Relaxed structures: P-6m2 GaSe(0001) on P61 In2Se3(10-10)

12 cells of GaSe(0001) on 1 of In2Se3(10-10), with [1-210] along [1-210]; the film is strained by −1.1% and −4.2% in the plane and +1.8% along its normal. The learned potential PET-MAD placed the film on the substrate, for up to three pairs of terminations. DFT then relaxed up to 6 Å on each side of the interface, with the rest of the substrate held and the rest of the film rigid, and the same atoms of each slab alone.

The strained slab of P-6m2 GaSe(0001) alone (96 Ga and 96 Se atoms), relaxed in r2SCAN+rVV10:
192
Lattice="7.2031 0 0 0 19.3163 0 0 0 43.2" pbc="T T F"
Se 0.967 0.903 6.941
Se 4.569 0.902 6.942
Se 2.767 4.122 6.942
Se 6.37 4.121 6.942
Se 0.967 7.341 6.94
Se 4.569 7.341 6.941
Se 2.77 10.557 6.941
Se 6.371 10.558 6.94
Se 0.968 13.778 6.943
Se 4.57 13.779 6.942
Se 2.768 16.999 6.942
Se 6.369 17 6.941
Ga 0.966 3.027 8.146
Ga 4.567 3.027 8.146
Ga 2.767 6.246 8.145
Ga 6.369 6.246 8.145
Ga 0.968 9.464 8.145
Ga 4.568 9.465 8.145
Ga 2.769 12.682 8.146
Ga 6.369 12.684 8.146
Ga 0.966 15.904 8.146
Ga 4.569 15.903 8.146
Ga 2.767 19.124 8.146
Ga 6.368 19.124 8.145
Ga 0.97 3.023 10.579
Ga 4.572 3.023 10.579
Ga 2.771 6.243 10.579
Ga 6.372 6.242 10.579
Ga 0.97 9.462 10.579
Ga 4.571 9.462 10.579
Ga 2.771 12.681 10.579
Ga 6.372 12.681 10.579
Ga 0.97 15.9 10.579
Ga 4.571 15.9 10.579
Ga 2.771 19.12 10.579
Ga 6.372 19.121 10.579
Se 0.969 0.899 11.781
Se 4.571 0.899 11.781
Se 2.77 4.118 11.781
Se 6.372 4.118 11.781
Se 0.969 7.337 11.781
Se 4.571 7.337 11.781
Se 2.77 10.557 11.781
Se 6.372 10.557 11.781
Se 0.969 13.776 11.781
Se 4.571 13.776 11.781
Se 2.77 16.996 11.781
Se 6.372 16.996 11.781
Se 0.968 3.033 15.105
Se 4.57 3.033 15.105
Se 2.769 6.253 15.105
Se 6.37 6.253 15.105
Se 0.968 9.472 15.105
Se 4.57 9.472 15.105
Se 2.769 12.691 15.105
Se 6.37 12.691 15.105
Se 0.968 15.911 15.105
Se 4.57 15.911 15.105
Se 2.769 19.13 15.105
Se 6.37 19.13 15.105
Ga 2.769 1.939 16.308
Ga 6.37 1.939 16.308
Ga 0.968 5.159 16.308
Ga 4.57 5.159 16.308
Ga 2.769 8.378 16.308
Ga 6.37 8.378 16.308
Ga 0.968 11.598 16.308
Ga 4.57 11.598 16.308
Ga 2.769 14.817 16.308
Ga 6.37 14.817 16.308
Ga 0.968 18.036 16.308
Ga 4.57 18.036 16.308
Ga 2.767 1.94 18.738
Ga 6.368 1.94 18.738
Ga 0.966 5.16 18.738
Ga 4.567 5.16 18.738
Ga 2.767 8.379 18.738
Ga 6.368 8.379 18.738
Ga 0.966 11.598 18.738
Ga 4.567 11.598 18.738
Ga 2.767 14.818 18.738
Ga 6.368 14.818 18.738
Ga 0.966 18.037 18.738
Ga 4.567 18.037 18.738
Se 0.966 3.034 19.94
Se 4.567 3.034 19.94
Se 2.766 6.254 19.94
Se 6.368 6.254 19.94
Se 0.966 9.473 19.94
Se 4.567 9.473 19.94
Se 2.766 12.692 19.94
Se 6.368 12.692 19.94
Se 0.966 15.912 19.94
Se 4.567 15.912 19.94
Se 2.766 19.131 19.94
Se 6.368 19.131 19.94
Se 0.966 0.898 23.261
Se 4.567 0.898 23.261
Se 2.767 4.118 23.261
Se 6.368 4.118 23.261
Se 0.966 7.337 23.261
Se 4.567 7.337 23.261
Se 2.767 10.557 23.261
Se 6.368 10.557 23.261
Se 0.966 13.776 23.261
Se 4.567 13.776 23.261
Se 2.767 16.995 23.261
Se 6.368 16.995 23.261
Ga 0.966 3.023 24.463
Ga 4.568 3.023 24.463
Ga 2.767 6.243 24.463
Ga 6.369 6.243 24.463
Ga 0.966 9.462 24.463
Ga 4.568 9.462 24.463
Ga 2.767 12.681 24.463
Ga 6.369 12.681 24.463
Ga 0.966 15.901 24.463
Ga 4.568 15.901 24.463
Ga 2.767 19.12 24.463
Ga 6.369 19.12 24.463
Ga 0.969 3.023 26.892
Ga 4.571 3.023 26.892
Ga 2.77 6.243 26.892
Ga 6.372 6.243 26.892
Ga 0.969 9.462 26.892
Ga 4.571 9.462 26.892
Ga 2.77 12.682 26.892
Ga 6.372 12.682 26.892
Ga 0.969 15.901 26.892
Ga 4.571 15.901 26.892
Ga 2.77 19.12 26.892
Ga 6.372 19.12 26.892
Se 0.969 0.899 28.095
Se 4.571 0.899 28.095
Se 2.77 4.118 28.095
Se 6.372 4.118 28.095
Se 0.969 7.337 28.095
Se 4.571 7.337 28.095
Se 2.77 10.557 28.095
Se 6.372 10.557 28.095
Se 0.969 13.776 28.095
Se 4.571 13.776 28.095
Se 2.77 16.996 28.095
Se 6.372 16.996 28.095
Se 0.968 3.033 31.419
Se 4.57 3.033 31.419
Se 2.769 6.253 31.419
Se 6.37 6.253 31.419
Se 0.968 9.472 31.419
Se 4.57 9.472 31.419
Se 2.769 12.691 31.419
Se 6.37 12.691 31.419
Se 0.968 15.911 31.419
Se 4.57 15.911 31.419
Se 2.769 19.13 31.419
Se 6.37 19.13 31.419
Ga 2.77 1.939 32.621
Ga 6.371 1.939 32.621
Ga 0.969 5.158 32.621
Ga 4.571 5.158 32.621
Ga 2.77 8.378 32.621
Ga 6.371 8.378 32.621
Ga 0.969 11.597 32.621
Ga 4.571 11.597 32.621
Ga 2.77 14.816 32.621
Ga 6.371 14.816 32.621
Ga 0.969 18.036 32.621
Ga 4.571 18.036 32.621
Ga 2.767 1.94 35.056
Ga 6.368 1.94 35.056
Ga 0.966 5.16 35.056
Ga 4.567 5.16 35.056
Ga 2.767 8.379 35.056
Ga 6.368 8.379 35.056
Ga 0.966 11.598 35.056
Ga 4.567 11.598 35.056
Ga 2.767 14.818 35.056
Ga 6.368 14.818 35.056
Ga 0.966 18.037 35.056
Ga 4.567 18.037 35.056
Se 0.967 3.035 36.26
Se 4.568 3.035 36.26
Se 2.768 6.255 36.26
Se 6.369 6.255 36.26
Se 0.967 9.474 36.26
Se 4.568 9.474 36.26
Se 2.768 12.694 36.26
Se 6.369 12.694 36.26
Se 0.967 15.913 36.26
Se 4.568 15.913 36.26
Se 2.768 19.132 36.26
Se 6.369 19.132 36.26

The interface (96 Ga, 48 In and 168 Se atoms), relaxed in r2SCAN+rVV10:
312
Lattice="7.2031 0 0 0 19.3163 0 0 0 71.68" pbc="T T F"
Se 1.992 7.139 7.005
Se 1.872 12.246 7.157
Se 4.863 9.611 7.328
In 4.394 7.189 7.879
In 2.194 9.88 7.877
Se 1.607 3.582 9.104
Se 5.685 5.518 9.164
Se 6.052 0.214 9.265
In 0.967 6.34 9.339
Se 5.806 12.927 9.328
In 1.224 13.556 9.321
Se 1.3 16.096 9.261
In 5.927 10.398 9.625
In 6.468 2.644 9.661
Se 0.909 9.1 9.987
Se 2.375 19.102 11.296
Se 2.63 6.308 11.413
In 4.848 0.385 11.541
In 2.626 3.654 11.52
Se 4.257 10.029 11.502
Se 4.916 15.878 11.505
In 2.253 16.042 11.621
In 4.637 13.115 11.685
Se 2.059 13.185 11.792
Se 5.124 3.087 11.87
Se 5.843 6.829 13.139
Se 1.269 9.607 13.323
Se 1.067 2.896 13.428
In 1.193 6.973 13.498
In 5.827 9.669 13.523
In 1.377 0.011 13.663
In 6.01 16.631 13.689
Se 6.136 12.555 13.759
Se 5.934 19.265 13.864
Se 1.36 16.488 14.047
Se 5.115 3.61 15.307
In 4.775 6.45 15.485
Se 2.201 12.826 15.478
In 2.55 3.23 15.555
In 2.314 10.192 15.632
Se 2.191 6.116 15.706
In 4.723 13.412 15.727
Se 4.534 16.046 15.749
Se 2.874 0.391 15.761
Se 4.726 9.335 15.871
Se 6.079 18.993 17.554
In 6.081 3.753 17.698
Se 6.271 6.388 17.676
Se 0.728 10.049 17.663
Se 1.41 15.774 17.719
In 1.287 0.534 17.793
Se 1.401 3.168 17.947
In 1.052 12.889 17.869
In 6.03 16.108 17.939
Se 5.689 13.268 18.117
Se 2.241 6.829 19.378
Se 4.87 9.607 19.561
Se 4.669 2.896 19.666
In 4.794 6.973 19.736
In 2.225 9.669 19.761
In 4.978 0.011 19.901
In 2.409 16.631 19.927
Se 2.534 12.555 19.997
Se 2.333 19.265 20.102
Se 4.962 16.488 20.285
Se 1.514 3.61 21.545
In 1.173 6.45 21.723
Se 5.802 12.826 21.716
In 6.151 3.23 21.793
Se 5.793 6.116 21.944
In 5.916 10.192 21.87
Se 6.476 0.391 21.999
In 1.122 13.412 21.965
Se 0.932 16.046 21.987
Se 1.124 9.335 22.109
Se 2.478 18.993 23.792
In 2.48 3.753 23.936
Se 2.67 6.388 23.914
Se 4.329 10.049 23.901
In 4.889 0.534 24.031
Se 5.012 15.774 23.957
In 4.654 12.889 24.107
Se 5.002 3.168 24.184
In 2.428 16.108 24.177
Se 2.088 13.268 24.355
Se 5.843 6.829 25.616
Se 1.269 9.607 25.799
Se 1.067 2.896 25.904
In 1.193 6.973 25.974
In 5.827 9.669 25.999
In 1.377 0.011 26.139
Se 6.136 12.555 26.235
In 6.01 16.631 26.165
Se 5.934 19.265 26.34
Se 1.36 16.488 26.523
Se 5.157 3.564 27.798
Se 2.049 12.745 27.813
In 2.577 3.446 27.974
Se 3.004 0.386 28.12
In 4.936 6.43 28.056
In 2.327 10.053 28.148
In 4.563 13.27 28.137
Se 2.271 6.219 28.172
Se 4.547 15.922 28.213
Se 4.815 9.438 28.366
Se 6.395 18.606 29.556
In 1.302 0.663 29.985
In 0.796 12.363 30.1
In 6.224 15.851 30.245
Se 1.4 3.211 30.328
In 5.987 3.86 30.259
Se 5.848 6.391 30.445
Se 1.262 9.935 30.502
Se 5.565 13.157 30.562
Se 1.538 15.082 30.668
In 4.97 0.057 31.572
In 2.67 16.679 32.243
Se 5.3 2.433 32.316
Se 2.358 19.208 32.276
Se 5.219 16.755 32.5
Se 4.685 0.536 35.389
Se 1.041 0.578 35.422
Se 2.883 3.771 35.35
Se 6.495 3.795 35.382
Se 1.085 6.992 35.366
Se 4.688 6.99 35.363
Se 2.888 10.209 35.361
Se 6.488 10.204 35.361
Se 1.087 13.424 35.37
Se 4.691 13.426 35.351
Se 2.857 16.636 35.397
Se 6.542 16.655 35.49
Ga 1.087 2.723 36.594
Ga 4.685 2.701 36.56
Ga 2.888 5.896 36.564
Ga 6.487 5.914 36.583
Ga 1.089 9.112 36.568
Ga 4.686 9.108 36.567
Ga 2.893 12.321 36.569
Ga 6.485 12.316 36.569
Ga 1.097 15.497 36.642
Ga 4.704 15.525 36.575
Ga 2.861 18.814 36.581
Ga 6.474 18.801 36.642
Ga 1.087 2.689 39.014
Ga 4.686 2.685 38.998
Ga 2.886 5.899 39
Ga 6.487 5.905 39.008
Ga 1.085 9.116 39.003
Ga 4.687 9.115 39.002
Ga 2.887 12.333 39.005
Ga 6.486 12.333 39.005
Ga 1.095 15.547 39.044
Ga 4.679 15.553 39.013
Ga 2.885 18.774 39.014
Ga 6.484 18.783 39.039
Se 1.085 0.553 40.213
Se 4.687 0.553 40.213
Se 2.886 3.773 40.213
Se 6.487 3.773 40.213
Se 1.085 6.992 40.213
Se 4.687 6.992 40.213
Se 2.886 10.212 40.213
Se 6.487 10.212 40.213
Se 1.085 13.431 40.213
Se 4.687 13.431 40.213
Se 2.886 16.65 40.213
Se 6.487 16.65 40.213
Se 2.886 1.637 43.535
Se 6.488 1.637 43.535
Se 1.086 4.856 43.535
Se 4.687 4.856 43.535
Se 2.886 8.076 43.535
Se 6.488 8.076 43.535
Se 1.086 11.295 43.535
Se 4.687 11.295 43.535
Se 2.886 14.515 43.535
Se 6.488 14.515 43.535
Se 1.086 17.734 43.535
Se 4.687 17.734 43.535
Ga 1.086 0.542 44.736
Ga 4.687 0.542 44.736
Ga 2.886 3.762 44.736
Ga 6.488 3.762 44.736
Ga 1.086 6.981 44.736
Ga 4.687 6.981 44.736
Ga 2.886 10.201 44.736
Ga 6.488 10.201 44.736
Ga 1.086 13.42 44.736
Ga 4.687 13.42 44.736
Ga 2.886 16.639 44.736
Ga 6.488 16.639 44.736
Ga 1.089 0.543 47.166
Ga 4.69 0.543 47.166
Ga 2.889 3.762 47.166
Ga 6.491 3.762 47.166
Ga 1.089 6.981 47.166
Ga 4.69 6.981 47.166
Ga 2.889 10.201 47.166
Ga 6.491 10.201 47.166
Ga 1.089 13.42 47.166
Ga 4.69 13.42 47.166
Ga 2.889 16.64 47.166
Ga 6.491 16.64 47.166
Se 2.889 1.637 48.368
Se 6.491 1.637 48.368
Se 1.089 4.857 48.368
Se 4.69 4.857 48.368
Se 2.889 8.076 48.368
Se 6.491 8.076 48.368
Se 1.089 11.296 48.368
Se 4.69 11.296 48.368
Se 2.889 14.515 48.368
Se 6.491 14.515 48.368
Se 1.089 17.734 48.368
Se 4.69 17.734 48.368
Se 1.087 0.552 51.693
Se 4.689 0.552 51.693
Se 2.888 3.772 51.693
Se 6.49 3.772 51.693
Se 1.087 6.991 51.693
Se 4.689 6.991 51.693
Se 2.888 10.211 51.693
Se 6.49 10.211 51.693
Se 1.087 13.43 51.693
Se 4.689 13.43 51.693
Se 2.888 16.649 51.693
Se 6.49 16.649 51.693
Ga 1.087 2.678 52.895
Ga 4.689 2.678 52.895
Ga 2.888 5.897 52.895
Ga 6.49 5.897 52.895
Ga 1.087 9.117 52.895
Ga 4.689 9.117 52.895
Ga 2.888 12.336 52.895
Ga 6.49 12.336 52.895
Ga 1.087 15.556 52.895
Ga 4.689 15.556 52.895
Ga 2.888 18.775 52.895
Ga 6.49 18.775 52.895
Ga 1.085 2.679 55.325
Ga 4.687 2.679 55.325
Ga 2.886 5.898 55.325
Ga 6.488 5.898 55.325
Ga 1.085 9.117 55.325
Ga 4.687 9.117 55.325
Ga 2.886 12.337 55.325
Ga 6.488 12.337 55.325
Ga 1.085 15.556 55.325
Ga 4.687 15.556 55.325
Ga 2.886 18.776 55.325
Ga 6.488 18.776 55.325
Se 1.085 0.553 56.527
Se 4.687 0.553 56.527
Se 2.886 3.773 56.527
Se 6.487 3.773 56.527
Se 1.085 6.992 56.527
Se 4.687 6.992 56.527
Se 2.886 10.212 56.527
Se 6.487 10.212 56.527
Se 1.085 13.431 56.527
Se 4.687 13.431 56.527
Se 2.886 16.65 56.527
Se 6.487 16.65 56.527
Se 2.886 1.637 59.848
Se 6.488 1.637 59.848
Se 1.086 4.856 59.848
Se 4.687 4.856 59.848
Se 2.886 8.076 59.848
Se 6.488 8.076 59.848
Se 1.086 11.295 59.848
Se 4.687 11.295 59.848
Se 2.886 14.515 59.848
Se 6.488 14.515 59.848
Se 1.086 17.734 59.848
Se 4.687 17.734 59.848
Ga 1.086 0.542 61.05
Ga 4.688 0.542 61.05
Ga 2.887 3.762 61.05
Ga 6.489 3.762 61.05
Ga 1.086 6.981 61.05
Ga 4.688 6.981 61.05
Ga 2.887 10.2 61.05
Ga 6.489 10.2 61.05
Ga 1.086 13.42 61.05
Ga 4.688 13.42 61.05
Ga 2.887 16.639 61.05
Ga 6.489 16.639 61.05
Ga 1.083 0.545 63.484
Ga 4.684 0.545 63.484
Ga 2.883 3.765 63.484
Ga 6.485 3.765 63.484
Ga 1.083 6.984 63.484
Ga 4.684 6.984 63.484
Ga 2.883 10.204 63.484
Ga 6.485 10.204 63.484
Ga 1.083 13.423 63.484
Ga 4.684 13.423 63.484
Ga 2.883 16.642 63.484
Ga 6.485 16.642 63.484
Se 2.884 1.64 64.688
Se 6.486 1.64 64.688
Se 1.084 4.86 64.688
Se 4.685 4.86 64.688
Se 2.884 8.079 64.688
Se 6.486 8.079 64.688
Se 1.084 11.299 64.688
Se 4.685 11.299 64.688
Se 2.884 14.518 64.688
Se 6.486 14.518 64.688
Se 1.084 17.737 64.688
Se 4.685 17.737 64.688
